Relaxed structures: amorphous Zr51La26Ti12Si11 oxide

A learned potential made each cell by melting and quenching, and DFT then relaxed it at 0 K.

A cell of the glass, with its volume free (La10O67Si4Ti4Zr18), relaxed in r2SCAN+rVV10:
103
Lattice="11.2412 0 0 0 11.2412 0 0 0 11.2412" pbc="T T T"
O 0.753 1.9 0.221
O 9.934 5.471 0.311
O 7.263 6.053 0.276
O 8.042 8.5 0.332
O 6.31 3.591 0.429
Si 1.593 3.277 0.535
O 5.358 8.509 0.505
O 10.681 10.792 0.453
O 3.222 3.228 0.712
Zr 3.483 7.453 0.688
O 9.107 2.697 0.933
O 1.439 6.796 0.858
Zr 1.505 11.21 1.171
O 4.608 5.708 1.281
O 5.541 11.012 1.413
Ti 6.265 5.002 1.539
Zr 8.852 6.827 1.525
O 10.242 8.351 1.455
O 3.271 9.742 1.484
La 6.953 1.646 1.773
Zr 6.853 9.319 1.941
O 8.232 10.768 2.02
O 1.113 3.787 2.053
O 0.963 9.593 2.363
O 11.215 0.745 2.611
O 2.656 0.846 2.615
O 7.86 5.161 2.662
Zr 0.62 7.603 2.673
Zr 10.182 10.25 2.678
La 10.029 3.81 2.826
O 3.026 7.169 2.78
La 3.315 4.41 2.902
O 10.359 6.225 2.989
O 7.861 7.888 2.996
Zr 4.162 10.727 3.043
O 5.606 4.023 3.083
O 5.743 9.514 3.635
O 7.957 2.438 3.81
O 5.152 1.145 3.863
O 10.618 8.699 4.172
Si 3.116 7.76 4.317
La 1.256 1.446 4.436
O 3.235 9.41 4.388
O 9.482 10.977 4.459
Zr 7.075 4.263 4.58
O 1.541 7.41 4.64
O 10.388 2.453 4.767
Ti 8.881 1.231 5.026
O 2.794 3.315 5.01
La 8.855 7.23 5.11
O 8.955 4.733 5.249
O 4.258 7.109 5.203
Ti 5.679 1.377 5.579
O 7.179 0.386 5.652
O 6.62 5.948 5.677
O 0.989 10.937 5.806
O 6.083 3.122 5.923
Zr 0.676 8.938 5.896
La 5.288 9.215 6.011
O 7.586 8.892 6.332
O 4.412 0.425 6.579
O 10.856 7.223 6.651
O 0.895 4.923 6.794
O 9.411 1.137 6.854
Zr 2.476 3.639 6.914
O 0.905 2.215 6.984
La 10.119 3.496 7
O 2.347 8.623 7.016
O 10.404 9.775 7.071
Ti 5.517 5.87 7.157
Zr 8.431 10.35 7.448
O 3.976 4.941 7.516
Zr 0.102 0.322 7.623
Si 0.274 6.173 7.669
O 5.086 7.557 7.762
O 6.969 0.231 8.28
O 3.331 2.53 8.449
Zr 3.598 0.516 8.5
O 1.787 11.096 8.466
O 6.559 5.533 8.622
O 10.379 5.466 8.632
O 1.462 6.614 8.702
Zr 3.158 7.955 8.712
O 8.259 9.082 9.039
O 4.448 9.79 8.952
O 6.629 2.81 9.104
O 9.868 2.701 9.334
O 10.022 11.123 9.253
Si 6.703 1.239 9.501
La 6.55 7.684 9.8
O 5.171 0.886 10.045
La 4.451 4.015 9.968
O 10.833 7.937 10.008
O 4.015 6.525 10.104
La 8.257 4.23 10.153
Zr 0.303 6.103 10.543
O 2.755 8.735 10.511
Zr 9.694 9.344 10.538
O 1.358 4.329 10.554
O 7.79 0.986 10.708
O 2.788 0.266 10.794
Zr 9.972 1.411 10.827
Zr 4.334 10.334 11.02

A cell of the glass, with its volume free (La8O64Si4Ti4Zr18), relaxed in r2SCAN+rVV10:
98
Lattice="11.1225 0 0 0 11.1225 0 0 0 11.1225" pbc="T T T"
O 10.181 1.009 0.039
O 7.767 1.714 0.118
O 4.477 2.303 0.213
O 5.227 6.759 0.19
Zr 3.256 7.062 0.179
O 10.713 5.043 0.39
O 8.666 9.635 0.427
Zr 0.94 1.049 0.496
O 0.51 9.6 0.92
O 5.865 10.679 0.932
Ti 4.757 0.945 1.225
O 10.382 7.539 1.416
O 6.464 4.081 1.485
O 2.926 0.444 1.732
O 2.571 7.466 2.022
La 8.705 1.636 2.279
Zr 10.714 5.593 2.298
Ti 0.973 8.484 2.3
Zr 8.951 8.989 2.348
O 0.164 1.495 2.358
O 7.194 8.011 2.428
O 1.307 4.475 2.597
O 5.358 1.881 2.763
O 9.778 3.791 2.75
Si 5.974 3.437 2.863
O 8.839 10.763 3.225
Si 2.7 0.031 3.301
O 1.777 9.836 3.389
O 0.703 6.858 3.579
O 10.612 8.883 3.561
O 7.366 3.082 3.719
O 4.821 4.23 3.695
O 9.142 6.242 3.698
Zr 0.68 3.031 3.829
O 1.98 1.293 4.072
La 2.805 5.828 4.186
Ti 7.211 7.318 4.167
O 3.98 10.876 4.267
Zr 8.801 4.308 4.569
La 10.944 10.919 4.597
O 7.002 5.461 4.831
O 10.058 2.082 4.87
O 8.445 8.405 4.905
O 2.231 3.742 5.037
O 10.834 4.622 4.962
La 4.023 2.288 5.097
Zr 10.456 7.374 5.138
O 5.863 7.872 5.147
Si 5.889 4.967 5.945
O 4.47 5.713 5.993
O 5.901 3.37 6.15
O 1.05 6.592 6.212
Zr 3.491 10.045 6.152
O 1.557 10.613 6.218
O 3.298 7.998 6.253
O 10.537 9.009 6.327
O 8.774 3.632 6.565
O 9.52 6.232 6.659
Ti 9.917 2.052 6.841
O 10.084 0.236 6.872
O 3.983 0.78 6.897
O 7.026 0.957 7.047
Zr 0.125 4.868 7.028
La 8.024 9.773 6.989
O 0.317 2.802 7.229
Zr 5.29 7.467 7.173
O 5.287 9.618 7.225
O 6.535 5.548 7.352
Zr 7.183 2.896 7.781
Zr 2.176 7.272 7.871
Zr 0.408 10.083 7.863
O 7.21 7.842 8.039
O 2.621 9.503 8.237
Zr 5.396 0.456 8.308
O 1.75 5.25 8.283
Zr 8.417 6.105 8.395
O 8.925 1.912 8.63
O 0.458 8.19 8.601
O 4.02 7.041 8.707
O 10.297 4.918 8.838
O 5.618 2.418 8.868
O 9.893 9.994 9.184
O 7.632 4.394 9.346
O 6.974 10.463 9.252
Si 2.888 10.157 9.732
O 4.101 0.075 9.806
O 1.442 10.917 9.9
O 9.008 7.216 9.972
Zr 8.55 0.176 10.212
Zr 1.219 4.835 10.246
La 9.432 3.367 10.513
O 1.263 6.941 10.54
Zr 10.583 8.303 10.487
La 5.365 4.263 10.619
O 0.968 2.819 10.696
O 3.347 9.001 10.756
O 3.072 5.025 10.94
La 6.342 8.741 11.015

A cell of the glass, with its volume free (La10O67Si4Ti4Zr18), relaxed in r2SCAN+rVV10:
103
Lattice="11.0974 0 0 0 11.0974 0 0 0 11.0974" pbc="T T T"
O 5.599 1.814 0.019
Zr 6.786 0.03 0.088
La 1.126 2.969 0.186
O 8.549 1.209 0.256
Zr 5.83 3.827 0.313
O 6.934 9.078 0.51
La 8.974 5.247 0.902
Zr 5.608 6.943 1.007
O 1.14 9.476 1.029
O 4.319 5.262 1.116
O 8.977 7.634 1.182
O 4.959 10.818 1.19
O 9.61 10.038 1.348
Ti 4.16 1.416 1.48
O 3.732 7.981 1.518
O 0.003 1.113 1.583
O 6.775 4.999 1.72
O 0.008 6.297 1.748
O 2.738 2.871 1.922
Zr 10.821 8.316 2.055
O 5.279 2.93 2.216
Zr 9.131 1.076 2.288
O 8.45 2.943 2.301
O 0.272 3.804 2.297
O 7.388 11.056 2.307
Zr 7.697 8.974 2.511
O 6.215 7.659 2.704
Si 0.584 5.267 2.881
Zr 3.749 4.222 2.962
O 2.198 5.649 3.03
O 3.574 0.822 3.144
Zr 3.049 7.75 3.307
Zr 7.141 3.903 3.492
O 9.451 8.613 3.524
La 1.329 1.655 3.636
O 1.109 8.014 3.597
O 8.209 5.578 3.764
O 5.313 4.726 4.222
O 9.765 1.012 4.323
O 11.007 5.436 4.355
O 3.448 9.392 4.412
O 6.928 9.363 4.523
O 1.093 10.62 4.501
O 6.402 2.237 4.65
La 5.127 0.039 4.67
O 2.609 3.459 4.735
O 3.742 6.752 4.985
O 8.879 3.568 5.199
La 10.246 9.602 5.41
Si 2.323 10.08 5.411
Zr 9.196 5.776 5.473
Ti 9.617 2.126 5.862
La 1.423 6.55 5.876
O 0.551 2.066 6.034
Zr 4.948 5.579 6.033
O 7.153 6.991 6.03
Si 7.009 8.633 5.983
O 10.289 7.345 6.069
O 3.085 0.172 6.152
Si 6.6 2.307 6.264
O 1.652 8.906 6.364
O 7.961 1.359 6.511
Ti 1.968 3.404 6.515
O 8.22 9.483 6.741
O 6.31 3.834 6.805
O 5.726 9.322 6.814
O 5.557 1.187 6.891
O 0.675 4.56 6.989
O 3.317 4.812 6.951
O 9.145 5.1 7.448
O 11.007 10.487 7.461
O 9.907 2.165 7.833
O 5.033 6.71 7.787
Zr 7.116 10.755 8.012
Zr 0.591 1.117 8.088
O 2.275 2.353 8.067
O 0.998 6.913 8.341
Zr 1.057 8.98 8.437
La 7.226 5.661 8.612
Ti 5.162 8.439 8.631
Zr 10.788 5.321 8.798
O 6.996 8.187 8.824
O 3.08 8.633 8.779
O 7.113 1.443 9.049
La 4.468 1.797 8.958
La 3.236 5.928 9.34
O 5.432 10.428 9.342
O 1.497 10.689 9.517
Zr 8.873 2.321 9.689
O 4.786 4.099 9.674
O 9.413 6.517 9.696
O 8.211 10.328 9.664
O 1.421 4.769 9.893
O 10.539 8.99 9.918
O 10.854 1.374 9.97
O 10.127 3.915 10.236
O 7.57 3.84 10.313
O 4.775 7.692 10.288
Zr 8.506 8.312 10.333
O 7.097 6.468 10.799
La 3.328 9.728 11.024
O 3.045 1.205 11.071
Zr 10.967 10.697 11.079

A cell of the glass, with its volume free (La8O66Si4Ti5Zr18), relaxed in r2SCAN+rVV10:
101
Lattice="10.939 0 0 0 10.939 0 0 0 10.939" pbc="T T T"
Ti 2.385 5.441 0.049
La 2.702 1.845 0.104
Ti 5.35 7.189 0.163
O 0.608 6.044 0.29
La 9.211 1.652 0.625
O 4.248 5.53 0.571
O 7.06 7.603 0.584
Si 5.079 4.139 0.708
O 6.595 4.732 0.799
Zr 8.372 6.035 1.183
O 9.082 10.212 1.322
O 4.462 8.204 1.364
O 1.141 10.723 1.485
Zr 10.827 9.201 1.65
O 9.943 7.166 1.837
La 6.135 10.188 1.849
Si 0.694 6.329 1.961
O 7.307 1.45 2.123
O 4.578 3.456 2.096
O 8.871 4.289 2.121
O 2.09 5.269 2.052
O 1.491 7.768 2.075
O 2.011 2.366 2.164
O 4.3 0.411 2.692
O 10.137 1.995 2.684
La 6.786 3.438 3.149
Zr 2.106 0.46 3.155
O 7.666 6.579 3.214
Zr 3.497 7.752 3.221
O 0.031 5.712 3.344
Zr 2.854 3.762 3.35
O 4.669 6.064 3.491
Zr 10.086 3.769 3.692
O 10.228 9.05 3.699
O 2.629 9.562 3.837
La 9.059 0.373 3.937
O 5.277 8.54 3.998
Zr 9.498 7.125 4.162
O 6.573 10.881 4.306
Ti 4.916 0.839 4.435
O 3.034 1.821 4.429
O 1.004 3.469 4.392
O 0.664 0.54 4.627
Zr 6.137 6.809 4.634
O 2.329 6.992 4.746
O 8.597 2.715 4.784
O 5.532 2.478 4.958
O 9.209 5.18 5.075
O 3.306 4.4 5.232
O 6.351 4.836 5.355
O 8.086 7.769 5.655
La 1.249 9.109 5.674
Zr 1.377 2.085 5.904
O 10.7 7.235 5.879
O 4.483 0.133 6.023
O 8.891 10.807 6.216
Zr 8.023 4.103 6.299
Zr 2.055 5.694 6.271
La 6.531 9.756 6.494
Zr 4.723 3.524 6.609
O 5.467 7.525 6.609
O 2.139 0.022 6.921
O 3.081 2.297 6.894
O 0.928 4.09 6.915
O 0.029 1.411 7.374
Zr 9.316 7.293 7.4
O 2.401 7.473 7.417
Si 3.645 0.725 7.482
O 3.765 5.195 7.493
Ti 8.98 0.987 7.612
O 8.945 2.873 7.68
O 6.426 3.808 7.712
O 8.347 5.567 7.778
O 7.237 0.582 8.015
O 4.977 1.75 7.968
O 0.252 9.168 7.988
Zr 4.33 7.001 8.131
O 4.423 10.232 8.198
O 10.877 6.399 8.465
O 8.294 8.608 8.633
Zr 0.88 0.156 8.726
La 10.843 3.935 8.923
O 2.758 0.982 8.971
O 9.582 0.092 9.248
Zr 1.043 7.823 9.315
Zr 7.185 4.603 9.398
O 5.748 6.074 9.442
Zr 6.12 1.301 9.574
Si 3.947 9.847 9.714
O 2.769 6.77 9.819
O 4.828 8.434 9.755
O 2.341 9.532 9.817
O 0.429 1.734 10.135
O 7.552 2.621 10.069
O 2.103 3.981 10.091
Ti 8.737 9.621 10.085
O 8.878 5.189 10.359
O 4.954 3.054 10.468
O 7.241 10.659 10.53
O 10.49 8.752 10.559
O 4.594 0.029 10.729

A cell of the glass, with its volume free (La10O65Si3Ti4Zr18), relaxed in r2SCAN+rVV10:
100
Lattice="11.1349 0 0 0 11.1349 0 0 0 11.1349" pbc="T T T"
La 2.11 6.481 0.019
O 7.09 10.41 0.042
O 3.872 4.813 0.312
Zr 7.757 8.366 0.321
O 9.557 9.405 0.258
Si 6.919 3.658 0.411
O 6.82 5.342 0.644
O 0.248 0.556 0.903
Zr 5.428 10.474 1.271
O 4.262 7.106 1.362
O 3.699 0.462 1.526
La 3.823 2.797 1.497
O 0.51 3.555 1.471
O 9.513 4.847 1.556
O 9.252 1.971 1.754
O 0.598 6.744 1.773
O 8.584 7.297 1.805
O 6.381 8.702 1.836
O 6.955 3.476 2.047
O 1.973 9.456 1.964
La 10.938 8.907 2.12
O 6.254 0.756 2.501
Zr 0.049 1.726 2.486
Zr 7.884 5.569 2.646
Zr 0.111 5.137 2.741
Ti 5.068 7.722 2.782
O 2.07 2.08 3.095
O 4.75 9.632 3.25
Zr 7.815 2.024 3.26
O 2.193 5.248 3.413
O 6.368 6.623 3.64
O 0.281 11.114 3.581
La 2.69 10.822 3.692
O 8.272 10.958 3.677
O 9.787 5.878 4.055
O 8.02 4.006 4.17
O 4.268 3.02 4.312
O 0.299 3.688 4.338
O 9.653 1.92 4.351
O 3.946 7.124 4.352
Zr 6.3 10.648 4.363
O 10.11 8.945 4.611
Si 2.596 6.246 4.663
Zr 2.281 3.28 4.769
Zr 9.863 10.955 4.918
O 6.754 1.593 5.047
O 1.397 7.219 5.225
O 4.603 0.278 5.253
Zr 9.619 3.839 5.309
O 6.542 9.026 5.456
Ti 5.069 2.003 5.607
Zr 10.177 7.255 5.686
O 2.846 5.065 5.789
Zr 5.68 7.149 5.844
O 2.275 1.595 5.857
O 1.85 10.166 6.266
O 8.378 7.161 6.44
O 8.571 0.055 6.48
O 11.028 0.795 6.532
O 5.928 5.342 6.544
O 10.539 5.319 6.537
Si 1.483 0.527 6.818
O 3.89 7.564 6.932
O 9.068 3.172 7.118
Zr 2.008 8.28 7.203
O 4.848 2.52 7.345
O 10.961 8.172 7.481
La 7.699 9.382 7.626
Zr 9.394 1.333 7.873
O 1.748 3.514 7.873
La 4.028 4.932 7.904
O 6.209 7.602 7.851
O 5.64 10.22 8.159
Zr 0.415 5.052 8.255
La 7.759 5.713 8.303
O 1.735 0.795 8.403
O 1.7 6.464 8.375
O 2.708 9.163 8.812
O 9.981 10.594 8.95
O 7.768 1.061 8.957
Zr 4.723 8.603 9.02
La 5.443 1.119 9.183
Ti 1.461 2.455 9.381
O 5.86 4.941 9.424
O 9.944 5.338 9.522
O 8.608 7.858 9.469
Zr 10.426 8.749 9.479
O 10.639 2.226 9.604
O 3.92 6.722 9.651
O 1.034 4.279 10.183
O 2.795 2.013 10.483
O 6.069 7.704 10.467
O 4.476 10.095 10.589
O 8.248 3.345 10.678
O 0.818 8.47 10.688
Ti 5.199 5.978 10.829
La 9.036 0.553 11.031
Zr 10.205 3.929 11.003
La 2.188 10.581 10.976
O 5.758 2.611 11.09

A cell of the glass, with its volume free (La10O67Si4Ti4Zr18), relaxed in r2SCAN+rVV10:
103
Lattice="11.1661 0 0 0 11.1661 0 0 0 11.1661" pbc="T T T"
O 10.049 9.057 0.033
O 8.762 1.095 0.084
La 7.727 9.886 0.112
Si 10.225 1.799 0.166
O 1.625 8.957 0.177
Ti 3.697 9.55 0.215
O 0.095 0.536 0.443
O 2.568 3.006 0.37
Zr 6.623 3.446 0.468
O 9.585 5.957 0.68
O 6.966 5.528 0.761
O 10.417 3.092 1.129
O 1.053 6.61 1.077
O 4.393 1.452 1.327
O 5.278 9.014 1.313
Si 8.206 6.246 1.54
Zr 11.143 8.212 1.506
Ti 1.612 0.012 1.617
O 5.054 4.034 1.682
O 7.774 7.803 1.801
O 7.493 2.856 2.042
O 3.23 10.218 2.011
O 7.167 10.665 2.176
Zr 3.494 3.091 2.377
Zr 5.236 11.093 2.364
O 0.748 9.834 2.535
La 0.021 4.888 2.746
O 1.932 1.315 2.931
O 2.291 4.648 2.895
O 8.379 5.601 3.033
O 10.359 7.316 3.073
Zr 6.114 8.116 3.07
La 8.543 1.137 3.178
O 5.098 6.485 3.497
O 5.85 1.25 3.774
La 6.535 4.139 3.84
O 5.086 9.713 3.944
O 10.531 0.552 4.179
La 2.519 9.134 4.248
O 4.176 3.538 4.259
O 0.177 3.012 4.51
Zr 3.397 5.591 4.517
O 1.931 6.926 4.455
Ti 0.898 1.316 4.592
O 8.376 2.955 4.675
Zr 9.171 6.998 4.704
O 7.366 8.108 4.688
O 10.303 5.357 5.15
O 8.023 11.036 5.179
Zr 6.047 0.061 5.453
O 1.18 10.725 5.471
O 3.899 0.343 5.795
O 7.601 5.84 5.797
O 10.472 8.039 5.793
Zr 9.829 3.464 5.909
O 4.538 7.125 6.127
O 2.707 4.844 6.187
O 5.945 3.929 6.289
La 9.918 10.307 6.279
O 1.745 1.814 6.443
O 2.383 8.819 6.525
O 5.778 9.595 6.616
La 3.972 2.797 6.673
Zr 6.54 7.648 6.704
La 0.837 6.311 6.753
Si 7.115 4.791 6.979
O 10.066 1.66 7.063
Zr 2.502 10.897 7.112
O 6.188 1.039 7.228
O 8.333 3.83 7.422
O 0.079 4.07 7.428
O 8.335 8.27 7.365
Ti 3.674 7.978 7.583
Zr 0.611 2.294 8.083
O 6.526 5.833 8.068
O 3.884 0.908 8.447
O 2.667 6.745 8.373
O 1.026 0.231 8.513
O 5.43 8.189 8.501
Zr 5.421 10.538 8.452
O 3.399 9.646 8.575
O 9.959 9.997 8.748
La 8.001 1.762 8.755
O 9.844 6.028 8.865
O 2.512 3.02 9.07
Zr 9.345 7.976 9.061
O 0.492 8.032 9.23
O 7.22 10.794 9.224
O 10.525 2.466 9.822
Zr 0.445 10.042 9.924
O 5.667 2.402 10.141
O 8.154 3.773 10.245
Zr 9.948 4.66 10.244
O 0.936 4.889 10.217
La 5.669 6.572 10.161
O 7.721 7.808 10.154
Si 2.356 4.087 10.326
Zr 3.829 1.522 10.399
O 3.424 5.283 10.447
Zr 1.945 6.982 10.394
O 4.941 10.732 10.607
O 3.763 7.841 10.736
O 2.457 0.033 11.008
